Relaxed structures: BaSn0.25Ti0.75O3/K0.5Na0.5TaO3 on BaSn0.25Ti0.75O3(001)

Each layer is strained to the substrate's lattice, and an alloy is one ordered cell. In a superlattice, the layers' middles were held while the interfaces relaxed.

A superlattice of the two layers (Ba11K7Na6O72Sn3Ta13Ti8), relaxed in r2SCAN:
120
Lattice="5.697 0 0 0 5.697 0 0.0003 -0.0005 47.8131" pbc="T T T"
O 1.456 1.458 0.048
O 1.456 4.24 0.048
O 4.25 1.457 0.054
O 4.25 4.241 0.054
O 2.868 2.849 2.044
O 0.029 0.001 2.081
Ba 2.828 0 2.061
Ba 5.676 2.849 2.053
Ti 5.572 0 4.026
O 4.331 1.398 4.04
O 1.489 1.457 4.043
O 1.489 4.241 4.043
O 4.331 4.3 4.039
Ti 2.728 2.849 4.057
O 0.027 0 5.991
Ba 2.828 0 6.031
O 2.868 2.849 6.036
Ba 5.673 2.849 6.03
Sn 0 0 8.058
O 1.461 1.46 8.058
O 4.237 1.46 8.058
Ti 2.849 2.848 8.058
O 1.461 4.236 8.058
O 4.237 4.236 8.058
O 0 0 10.133
Ba 2.849 0 10.104
Ba 0 2.848 10.104
O 2.849 2.848 10.093
Ti 0 0 12.087
O 1.425 1.425 12.087
O 4.272 1.425 12.087
Ti 2.849 2.848 12.087
O 1.425 4.272 12.087
O 4.272 4.272 12.087
O 0 0 14.042
Ba 2.849 0 14.07
Ba 0 2.848 14.07
O 2.849 2.848 14.081
O 1.464 1.459 16.112
O 4.237 1.462 16.111
Ti 2.854 2.848 16.104
O 1.463 4.236 16.112
O 4.237 4.234 16.111
Sn 0.004 5.696 16.122
Ba 0.033 2.847 18.147
O 2.831 2.848 18.15
Ba 2.878 5.696 18.182
O 5.669 5.696 18.19
O 1.35 1.398 20.139
O 4.219 1.472 20.142
Ti 2.994 2.847 20.105
O 4.219 4.222 20.142
O 1.35 4.296 20.139
Ti 0.148 5.695 20.155
Ba 0.044 2.847 22.069
K 2.894 5.696 22.074
O 2.82 2.847 22.184
O 5.67 5.695 22.171
Ta 0.073 -0.001 24.141
O 1.385 1.434 24.15
O 4.268 1.439 24.148
Ta 2.929 2.848 24.126
O 1.385 4.259 24.149
O 4.268 4.254 24.148
K 2.899 -0.001 26.115
O 2.776 2.847 26.119
O 5.675 5.693 26.114
Na 0.219 2.852 26.194
Ta 0.109 0.001 28.085
O 1.392 1.43 28.085
O 4.269 1.437 28.082
Ta 2.971 2.849 28.079
O 1.394 4.265 28.085
O 4.271 4.255 28.082
K 2.88 0 30.061
O 2.805 2.848 30.052
Na 0.144 2.852 30.08
O 5.684 5.694 30.056
Ta 0 0 32.026
O 1.412 1.436 32.024
O 4.285 1.436 32.028
Ta 2.849 2.848 32.026
O 1.413 4.26 32.025
O 4.285 4.26 32.029
O 0.003 0 34
K 2.849 0 34
Na 0.002 2.85 34
O 2.845 2.848 34
Ta 0 0 35.973
O 1.412 1.436 35.975
O 4.285 1.436 35.971
Ta 2.849 2.848 35.973
O 1.413 4.26 35.975
O 4.285 4.26 35.971
K 2.849 -0.001 37.946
O 5.695 -0.001 37.946
O 2.853 2.848 37.946
Na 5.696 2.847 37.946
O 1.424 1.441 39.909
O 4.297 1.433 39.916
Ta 2.734 2.848 39.909
O 1.424 4.256 39.909
O 4.297 4.263 39.916
Ta 5.591 5.696 39.921
O 0.022 0.001 41.879
K 2.784 0 41.878
O 2.904 2.849 41.878
Na 5.462 2.846 41.863
O 1.423 1.446 43.845
O 4.292 1.437 43.836
Ta 2.725 2.848 43.831
O 1.424 4.253 43.845
O 4.293 4.26 43.836
Ta 5.583 -0.001 43.86
Na 5.53 2.845 45.681
O 0.007 0.001 45.781
K 2.811 0 45.821
O 2.899 2.849 45.821
Sn 5.697 0 47.79
Ta 2.845 2.849 47.772
